Relaxed crystal structures

Ti3Zn3O (Fd-3m), relaxed in r2SCAN+rVV10:
{"group": "Fd-3m", "origin": 2, "cell": {"a": 11.361}, "sites": [["Ti", "48f", 0.4443, 0.125, 0.125], ["Zn", "16c", 0, 0, 0], ["Zn", "32e", 0.2092, 0.2092, 0.2092], ["O", "16d", 0.5, 0.5, 0.5]]}

Ti3Cd3O (Fd-3m), relaxed in r2SCAN+rVV10:
{"group": "Fd-3m", "origin": 2, "cell": {"a": 12.141}, "sites": [["Ti", "48f", 0.4541, 0.125, 0.125], ["Cd", "16c", 0, 0, 0], ["Cd", "32e", 0.2144, 0.2144, 0.2144], ["O", "16d", 0.5, 0.5, 0.5]]}

Zr3Cd3O (Fd-3m), relaxed in r2SCAN+rVV10:
{"group": "Fd-3m", "origin": 2, "cell": {"a": 12.676}, "sites": [["Zr", "48f", 0.4463, 0.125, 0.125], ["Cd", "16c", 0, 0, 0], ["Cd", "32e", 0.211, 0.211, 0.211], ["O", "16d", 0.5, 0.5, 0.5]]}

Zr3Zn3O (Fd-3m), relaxed in r2SCAN+rVV10:
{"group": "Fd-3m", "origin": 2, "cell": {"a": 12.04}, "sites": [["Zr", "48f", 0.4376, 0.125, 0.125], ["Zn", "16c", 0, 0, 0], ["Zn", "32e", 0.206, 0.206, 0.206], ["O", "16d", 0.5, 0.5, 0.5]]}

Ti3Hg3O (Fd-3m), relaxed in r2SCAN+rVV10:
{"group": "Fd-3m", "origin": 2, "cell": {"a": 12.287}, "sites": [["Ti", "48f", 0.4536, 0.125, 0.125], ["Hg", "16c", 0, 0, 0], ["Hg", "32e", 0.2184, 0.2184, 0.2184], ["O", "16d", 0.5, 0.5, 0.5]]}

Hf3Cd3O (Fd-3m), relaxed in r2SCAN+rVV10:
{"group": "Fd-3m", "origin": 2, "cell": {"a": 12.559}, "sites": [["Hf", "48f", 0.4473, 0.125, 0.125], ["Cd", "16c", 0, 0, 0], ["Cd", "32e", 0.2119, 0.2119, 0.2119], ["O", "16d", 0.5, 0.5, 0.5]]}

Hf3Zn3O (Fd-3m), relaxed in r2SCAN+rVV10:
{"group": "Fd-3m", "origin": 2, "cell": {"a": 11.911}, "sites": [["Hf", "48f", 0.4382, 0.125, 0.125], ["Zn", "16c", 0, 0, 0], ["Zn", "32e", 0.2074, 0.2074, 0.2074], ["O", "16d", 0.5, 0.5, 0.5]]}

Ti3Cd3O (Fd-3m), relaxed in PBEsol:
{"group": "Fd-3m", "origin": 2, "cell": {"a": 12.094}, "sites": [["Ti", "48f", 0.4544, 0.125, 0.125], ["Cd", "16c", 0, 0, 0], ["Cd", "32e", 0.2147, 0.2147, 0.2147], ["O", "16d", 0.5, 0.5, 0.5]]}
